Relaxed structures: P6/mmm ScB2(10-11) on P63/mmc AuSn(10-10)

7 cells of ScB2(10-11) on 4 of AuSn(10-10), with [10-1-2] along [1-210]; the film is strained by +1.5% and −2.8% in the plane and +0.3% along its normal. The learned potential PET-MAD placed the film on the substrate, for up to three pairs of terminations. DFT then relaxed up to 6 Å on each side of the interface, with the rest of the substrate held and the rest of the film rigid, and the same atoms of each slab alone.

The interface (32 Au, 84 B, 42 Sc and 32 Sn atoms), relaxed in r2SCAN+rVV10:
190
Lattice="-8.6686 0 0 -4.3343 -11.171 0 0 0 40.32" pbc="T T F"
Sn -8.649 -9.776 6.846
Sn -4.315 -9.776 6.846
Sn -8.649 -4.19 6.846
Sn -4.315 -4.19 6.846
Au -10.816 -8.371 7.988
Au -6.482 -8.371 7.988
Au -10.818 -5.596 7.996
Au -6.484 -5.596 7.996
Au -6.482 -2.785 7.988
Au -2.148 -2.785 7.988
Au -6.484 -0.01 7.996
Au -2.15 -0.01 7.996
Sn -8.65 -6.983 9.102
Sn -4.316 -6.983 9.102
Sn -8.65 -1.397 9.102
Sn -4.316 -1.397 9.102
Sn -10.835 -9.774 10.484
Sn -6.501 -9.774 10.484
Sn -6.501 -4.188 10.484
Sn -2.167 -4.188 10.484
Au -8.669 -8.378 11.643
Au -4.334 -8.378 11.643
Au -8.669 -5.585 11.643
Au -4.334 -5.585 11.643
Au -8.669 -2.793 11.643
Au -4.334 -2.793 11.643
Au -4.334 0 11.643
Au 0 0 11.643
Sn -10.836 -6.982 12.894
Sn -6.501 -6.982 12.894
Sn -6.501 -1.396 12.894
Sn -2.167 -1.396 12.894
Sn -8.669 -9.775 14.145
Sn -4.334 -9.775 14.145
Sn -8.669 -4.189 14.145
Sn -4.334 -4.189 14.145
Au -6.463 -5.575 15.301
Au -2.139 -0.054 15.308
Au -10.861 -11.127 15.421
Au -6.507 -8.366 15.39
Au -10.841 -8.345 15.401
Au -2.186 -5.585 15.411
Au -6.586 -2.746 15.388
Au -2.12 -2.829 15.46
Sn -4.343 -1.479 16.515
Sn -8.643 -7.019 16.62
Sn -4.353 -6.989 16.683
Sn -8.667 -1.337 16.743
Sn -6.583 -9.79 17.695
Sn -6.427 -4.218 17.742
Sn -10.743 -9.638 17.896
Sn -2.064 -4.067 17.989
Au -4.399 -0.055 18.833
Au -8.504 -5.584 18.921
Au -4.389 -10.935 19.046
Au -4.369 -5.714 19.108
Au -4.402 -2.908 19.301
Sn -6.517 -7.117 20.108
Sn -2.041 -1.621 20.057
Sn -6.56 -0.979 20.165
Au -11.814 -8.66 20.252
Sn -10.636 -6.237 20.321
Au -7.165 -3.653 20.341
Au -6.909 -9.877 20.361
B -10.874 -8.483 22.32
Sc -4.053 -3.686 22.329
B -6.497 -10.05 22.442
B -6.513 -6.864 22.411
Sc -8.396 -5.274 22.427
B -2.181 -5.278 22.398
B -6.499 -3.67 22.403
B -2.148 -2.067 22.357
B -6.483 -0.505 22.403
Sc -4.064 -0.469 22.415
Sc -4.094 -10.101 22.455
Sc -8.392 -8.475 22.468
Sc -4.111 -6.868 22.476
Sc -8.4 -2.092 22.502
B -10.319 -10.059 22.946
B -5.988 -8.46 23.049
B -10.32 -6.891 22.979
B -5.985 -5.257 22.989
B -1.649 -3.681 22.95
B -5.961 -2.091 23.017
B -1.652 -0.482 23.022
B -9.202 -10.058 24.339
B -9.206 -3.685 24.343
B -4.865 -8.465 24.378
B -9.204 -6.879 24.355
B -4.869 -5.261 24.355
B -4.859 -2.087 24.366
B -0.534 -0.487 24.377
Sc -11.122 -8.471 24.728
Sc -6.782 -6.861 24.741
Sc -2.452 -5.279 24.723
Sc -2.451 -2.087 24.719
Sc -6.778 -0.485 24.73
Sc -6.784 -10.065 24.756
Sc -6.782 -3.677 24.752
B -4.328 -10.064 25.087
B -8.668 -8.467 25.072
B -4.328 -6.867 25.081
B -8.677 -5.277 25.07
B -4.327 -3.677 25.073
B -8.667 -2.085 25.079
B -4.333 -0.489 25.072
B -11.914 -10.064 26.518
B -7.585 -8.468 26.518
B -3.244 -6.87 26.513
B -7.587 -5.277 26.512
B -3.245 -3.681 26.513
B -7.583 -2.086 26.517
B -3.248 -0.489 26.513
Sc -9.477 -10.065 26.856
Sc -5.142 -8.467 26.863
Sc -9.478 -6.873 26.858
Sc -5.141 -5.274 26.858
Sc -9.478 -3.681 26.859
Sc -5.138 -2.085 26.857
Sc -0.808 -0.49 26.864
B -7.035 -10.063 27.233
B -11.37 -8.468 27.233
B -7.035 -6.872 27.233
B -2.701 -5.276 27.233
B -7.035 -3.68 27.233
B -2.701 -2.084 27.233
B -7.035 -0.488 27.233
B -5.96 -10.064 28.672
B -10.294 -8.468 28.672
B -5.96 -6.872 28.672
B -10.294 -5.276 28.672
B -5.959 -3.68 28.672
B -1.625 -2.084 28.672
B -5.96 -0.488 28.672
Sc -12.2 -10.062 29.029
Sc -7.865 -8.466 29.029
Sc -3.531 -6.87 29.029
Sc -7.865 -5.274 29.029
Sc -3.531 -3.679 29.029
Sc -7.865 -2.083 29.029
Sc -3.531 -0.487 29.029
B -9.756 -10.064 29.382
B -5.421 -8.468 29.382
B -9.756 -6.872 29.382
B -5.421 -5.276 29.382
B -9.756 -3.68 29.382
B -5.421 -2.084 29.382
B -1.087 -0.488 29.382
B -8.7 -10.064 30.842
B -4.366 -8.468 30.842
B -8.7 -6.872 30.842
B -4.366 -5.276 30.842
B -8.7 -3.68 30.842
B -4.366 -2.084 30.842
B -8.7 -0.489 30.842
Sc -6.265 -10.064 31.128
Sc -10.599 -8.468 31.128
Sc -6.265 -6.872 31.128
Sc -10.599 -5.276 31.128
Sc -6.265 -3.68 31.128
Sc -1.931 -2.084 31.128
Sc -6.265 -0.488 31.128
B -12.513 -10.063 31.554
B -8.179 -8.467 31.554
B -3.845 -6.871 31.554
B -8.179 -5.275 31.554
B -3.845 -3.679 31.554
B -8.179 -2.083 31.554
B -3.845 -0.487 31.554
B -11.374 -10.062 33.013
B -7.04 -8.466 33.013
B -2.705 -6.87 33.013
B -7.04 -5.275 33.013
B -2.705 -3.679 33.013
B -7.04 -2.083 33.013
B -2.705 -0.487 33.013
Sc -8.964 -10.062 33.404
Sc -4.63 -8.466 33.404
Sc -8.964 -6.87 33.404
Sc -4.63 -5.274 33.404
Sc -8.964 -3.678 33.404
Sc -4.63 -2.082 33.404
Sc -0.296 -0.486 33.404
B -6.475 -10.063 33.486
B -10.809 -8.467 33.486
B -6.475 -6.871 33.486
B -2.14 -5.275 33.486
B -6.475 -3.679 33.486
B -2.14 -2.084 33.486
B -6.475 -0.488 33.486

The strained slab of P6/mmm ScB2(10-11) alone (84 B and 42 Sc atoms), relaxed in r2SCAN+rVV10:
126
Lattice="-8.6686 0 0 -4.3343 -11.171 0 0 0 25.6" pbc="T T F"
B -6.574 -10.06 7.276
Sc -4.09 -10.062 7.336
B -10.909 -8.464 7.276
Sc -8.425 -8.466 7.336
B -6.574 -6.869 7.276
Sc -4.09 -6.87 7.336
Sc -8.425 -5.274 7.336
B -2.24 -5.273 7.276
B -6.574 -3.677 7.276
Sc -4.09 -3.679 7.336
Sc -8.425 -2.083 7.336
B -2.24 -2.081 7.276
B -6.574 -0.485 7.276
Sc -4.09 -0.487 7.336
B -10.35 -10.06 7.765
B -6.015 -8.464 7.765
B -10.349 -6.868 7.765
B -6.015 -5.272 7.765
B -1.681 -3.676 7.765
B -6.015 -2.081 7.765
B -1.681 -0.485 7.765
B -9.203 -10.058 9.198
B -4.869 -8.462 9.198
B -9.203 -6.867 9.198
B -4.869 -5.271 9.198
B -9.203 -3.675 9.198
B -4.869 -2.079 9.198
B -0.535 -0.483 9.198
Sc -6.793 -10.056 9.607
Sc -11.127 -8.461 9.607
Sc -6.793 -6.865 9.607
Sc -2.459 -5.269 9.607
Sc -6.793 -3.673 9.607
Sc -2.458 -2.077 9.607
Sc -6.793 -0.481 9.607
B -4.349 -10.059 9.918
B -8.683 -8.463 9.918
B -4.349 -6.867 9.918
B -8.683 -5.271 9.918
B -4.349 -3.675 9.918
B -8.683 -2.079 9.918
B -4.349 -0.483 9.918
B -11.942 -10.058 11.364
B -7.607 -8.463 11.364
B -3.273 -6.867 11.364
B -7.607 -5.271 11.364
B -3.273 -3.675 11.364
B -7.607 -2.079 11.364
B -3.273 -0.483 11.364
Sc -9.506 -10.058 11.702
Sc -5.171 -8.463 11.702
Sc -9.506 -6.867 11.702
Sc -5.171 -5.271 11.702
Sc -9.506 -3.675 11.702
Sc -5.171 -2.079 11.702
Sc -0.837 -0.483 11.702
B -7.066 -10.059 12.083
B -11.4 -8.463 12.083
B -7.066 -6.867 12.083
B -2.732 -5.271 12.083
B -7.066 -3.675 12.083
B -2.732 -2.079 12.083
B -7.066 -0.483 12.083
B -5.99 -10.059 13.522
B -10.324 -8.463 13.522
B -5.99 -6.867 13.522
B -10.324 -5.271 13.522
B -5.99 -3.675 13.522
B -1.656 -2.079 13.522
B -5.99 -0.483 13.522
Sc -12.23 -10.057 13.879
Sc -7.896 -8.461 13.879
Sc -3.562 -6.865 13.879
Sc -7.896 -5.269 13.879
Sc -3.562 -3.674 13.879
Sc -7.896 -2.078 13.879
Sc -3.561 -0.482 13.879
B -9.786 -10.059 14.232
B -5.452 -8.463 14.232
B -9.786 -6.867 14.232
B -5.452 -5.271 14.232
B -9.786 -3.675 14.232
B -5.452 -2.079 14.232
B -1.118 -0.483 14.232
B -8.731 -10.059 15.692
B -4.396 -8.463 15.692
B -8.731 -6.867 15.692
B -4.396 -5.271 15.692
B -8.731 -3.675 15.692
B -4.396 -2.079 15.692
B -8.731 -0.484 15.692
Sc -6.296 -10.059 15.978
Sc -10.63 -8.463 15.978
Sc -6.296 -6.867 15.978
Sc -10.63 -5.271 15.978
Sc -6.296 -3.675 15.978
Sc -1.961 -2.079 15.978
Sc -6.296 -0.483 15.978
B -12.544 -10.058 16.404
B -8.21 -8.462 16.404
B -3.875 -6.866 16.404
B -8.21 -5.27 16.404
B -3.875 -3.674 16.404
B -8.21 -2.078 16.404
B -3.875 -0.482 16.404
B -11.405 -10.057 17.863
B -7.07 -8.461 17.863
B -2.736 -6.865 17.863
B -7.07 -5.27 17.863
B -2.736 -3.674 17.863
B -7.07 -2.078 17.863
B -2.736 -0.482 17.863
Sc -8.995 -10.056 18.254
B -6.505 -10.058 18.336
B -10.84 -8.462 18.336
Sc -4.661 -8.461 18.254
Sc -8.995 -6.865 18.254
B -6.505 -6.866 18.336
Sc -4.661 -5.269 18.254
B -2.171 -5.27 18.336
Sc -8.995 -3.673 18.254
B -6.505 -3.675 18.336
Sc -4.661 -2.077 18.254
B -2.171 -2.079 18.336
B -6.505 -0.483 18.336
Sc -0.327 -0.481 18.254
